Relaxed structures: Ir(111) on Zr-ended SrZrO3(010) (orthorhombic perovskite structure)

The metal film is strained to fit the substrate, and the learned potential PET-MAD placed it. DFT then relaxed the substrate's upper half and the film's two nearest planes, with the rest of the film rigid.

The substrate's slab alone (36 O, 12 Sr and 12 Zr atoms), relaxed in r2SCAN+rVV10:
60
Lattice="5.7761 5.8243 0 -11.5522 5.8243 0 0 0 26.2322" pbc="T T F"
O -2.477 2.742 5.5
O -6.187 5.655 5.5
O -0.411 5.655 5.5
O 5.365 5.655 5.5
O -8.253 8.567 5.5
O -2.477 8.567 5.5
Sr -5.876 3.165 5.641
Sr -0.099 3.165 5.641
Sr -8.565 6.077 5.641
Sr -2.788 6.077 5.641
Sr 2.988 6.077 5.641
Sr -5.876 8.989 5.641
O 1.195 1.719 7.201
O -4.083 4.632 7.201
O 1.693 4.632 7.201
O -4.581 7.544 7.201
O 1.195 7.544 7.201
O -4.083 10.456 7.201
Zr 0.007 0.031 7.485
Zr -2.894 2.943 7.485
Zr 2.882 2.943 7.485
Zr -5.77 5.855 7.485
Zr 0.007 5.855 7.485
Zr -2.894 8.767 7.485
O -1.654 1.245 7.846
O -7.01 4.157 7.846
O -1.234 4.157 7.846
O -7.43 7.069 7.846
O -1.654 7.069 7.846
O -7.01 9.982 7.846
O -3.304 2.955 9.583
O 2.471 2.978 9.581
O -11.137 5.86 9.582
O -5.361 5.879 9.582
O 0.421 5.873 9.584
O -3.309 8.798 9.585
Sr -0.063 2.8 9.716
Sr -8.602 5.716 9.716
Sr -2.825 5.713 9.716
Sr 2.953 5.712 9.706
Sr -5.84 8.626 9.707
Sr -0.063 8.627 9.716
O -1.51 1.383 11.314
O -7.155 4.301 11.311
O -1.378 4.297 11.31
O -7.286 7.214 11.309
O -1.514 7.212 11.307
O -7.154 10.122 11.302
Zr -2.954 2.881 11.531
Zr 2.826 2.887 11.528
Zr -11.488 5.791 11.529
Zr -5.71 5.799 11.53
Zr 0.065 5.797 11.532
Zr -2.954 8.713 11.531
O 1.34 1.549 11.801
O -4.226 4.462 11.825
O -4.438 7.373 11.835
O 1.331 7.38 11.841
O 1.549 4.466 11.853
O -4.228 10.286 11.855

The substrate's slab alone (36 O, 12 Sr and 12 Zr atoms), relaxed in r2SCAN+rVV10:
60
Lattice="5.7761 5.8243 0 -11.5522 5.8243 0 0 0 26.2322" pbc="T T F"
O -2.477 2.742 5.5
O -6.187 5.655 5.5
O -0.411 5.655 5.5
O 5.365 5.655 5.5
O -8.253 8.567 5.5
O -2.477 8.567 5.5
Sr -5.876 3.165 5.641
Sr -0.099 3.165 5.641
Sr -8.565 6.077 5.641
Sr -2.788 6.077 5.641
Sr 2.988 6.077 5.641
Sr -5.876 8.989 5.641
O 1.195 1.719 7.201
O -4.083 4.632 7.201
O 1.693 4.632 7.201
O -4.581 7.544 7.201
O 1.195 7.544 7.201
O -4.083 10.456 7.201
Zr 0.007 0.031 7.485
Zr -2.894 2.943 7.485
Zr 2.882 2.943 7.485
Zr -5.77 5.855 7.485
Zr 0.007 5.855 7.485
Zr -2.894 8.767 7.485
O -1.654 1.245 7.846
O -7.01 4.157 7.846
O -1.234 4.157 7.846
O -7.43 7.069 7.846
O -1.654 7.069 7.846
O -7.01 9.982 7.846
O -3.306 2.969 9.582
O 2.47 2.969 9.582
O -11.136 5.88 9.583
O -5.36 5.88 9.583
O 0.416 5.88 9.583
O -3.305 8.793 9.582
Sr -0.068 2.79 9.712
Sr -8.6 5.703 9.711
Sr -2.824 5.703 9.711
Sr 2.953 5.703 9.711
Sr -5.844 8.614 9.712
Sr -0.068 8.614 9.712
O -1.521 1.385 11.313
O -7.148 4.296 11.315
O -1.372 4.296 11.315
O -7.297 7.209 11.313
O -1.521 7.209 11.313
O -7.148 10.12 11.315
Zr -2.952 2.889 11.531
Zr 2.824 2.889 11.531
Zr -11.484 5.801 11.533
Zr -5.708 5.801 11.533
Zr 0.068 5.801 11.533
Zr -2.952 8.713 11.531
O 1.32 1.576 11.841
O -4.208 4.485 11.839
O 1.568 4.485 11.839
O -4.456 7.4 11.841
O 1.32 7.4 11.84
O -4.207 10.309 11.839

The strained film alone (60 Ir atoms), relaxed in r2SCAN+rVV10:
60
Lattice="5.7761 5.8243 0 -11.5522 5.8243 0 0 0 26.2322" pbc="T T F"
Ir -2.241 1.214 14.179
Ir -0.316 3.155 14.179
Ir -3.011 3.932 14.179
Ir -5.707 4.708 14.179
Ir 1.609 5.097 14.179
Ir -8.403 5.485 14.179
Ir -1.086 5.873 14.179
Ir -11.098 6.262 14.179
Ir -3.782 6.65 14.179
Ir -6.477 7.426 14.179
Ir 0.839 7.815 14.179
Ir -9.173 8.203 14.179
Ir -1.856 8.591 14.179
Ir -4.552 9.368 14.179
Ir -7.247 10.145 14.179
Ir 0.824 2.004 16.315
Ir -1.872 2.781 16.315
Ir -4.567 3.557 16.315
Ir 2.749 3.946 16.315
Ir -7.263 4.334 16.315
Ir 0.054 4.722 16.315
Ir -9.958 5.11 16.315
Ir -2.642 5.499 16.315
Ir 4.675 5.887 16.315
Ir -5.337 6.275 16.315
Ir 1.979 6.664 16.315
Ir -8.033 7.052 16.315
Ir -0.716 7.44 16.315
Ir -3.412 8.217 16.315
Ir -6.107 8.993 16.315
Ir -0.731 1.623 18.466
Ir -3.426 2.4 18.466
Ir -6.122 3.176 18.466
Ir 1.195 3.565 18.466
Ir -1.501 4.341 18.466
Ir -4.196 5.118 18.466
Ir 3.12 5.506 18.466
Ir -6.892 5.894 18.466
Ir 0.424 6.283 18.466
Ir -9.587 6.671 18.466
Ir -2.271 7.059 18.466
Ir -4.967 7.836 18.466
Ir -7.662 8.612 18.466
Ir -3.041 9.777 18.466
Ir -5.737 10.554 18.466
Ir 0.424 0.458 20.68
Ir -2.271 1.235 20.68
Ir 2.35 2.4 20.68
Ir -0.346 3.176 20.68
Ir -3.041 3.953 20.68
Ir 4.275 4.341 20.68
Ir -5.737 4.73 20.68
Ir 1.58 5.118 20.68
Ir -8.432 5.506 20.68
Ir -1.116 5.894 20.68
Ir -3.811 6.671 20.68
Ir -6.507 7.448 20.68
Ir 0.809 7.836 20.68
Ir -1.886 8.612 20.68
Ir -4.582 9.389 20.68
